Relaxed crystal structures

NaSi2 (P4132), relaxed in r2SCAN:
{"group": "P4_132", "cell": {"a": 6.372}, "sites": [["Na", "4a", 0.375, 0.375, 0.375], ["Si", "8c", 0.0839, 0.0839, 0.0839]]}

GaSi2 (R-3m), relaxed in r2SCAN:
{"group": "R-3m", "cell": {"a": 3.82, "c": 44.48}, "sites": [["Ga", "3a", 0, 0, 0], ["Ga", "6c", 0, 0, 0.3657], ["Si", "6c", 0, 0, 0.4203], ["Si", "6c", 0, 0, 0.2287], ["Si", "6c", 0, 0, 0.1755]]}

BeSi2 (Cmcm), relaxed in r2SCAN:
{"group": "Cmcm", "cell": {"a": 3.712, "b": 14.039, "c": 3.789}, "sites": [["Si", "4c", 0, 0.049, 0.25], ["Si", "4c", 0, 0.6522, 0.25], ["Be", "4c", 0, 0.2589, 0.25]]}
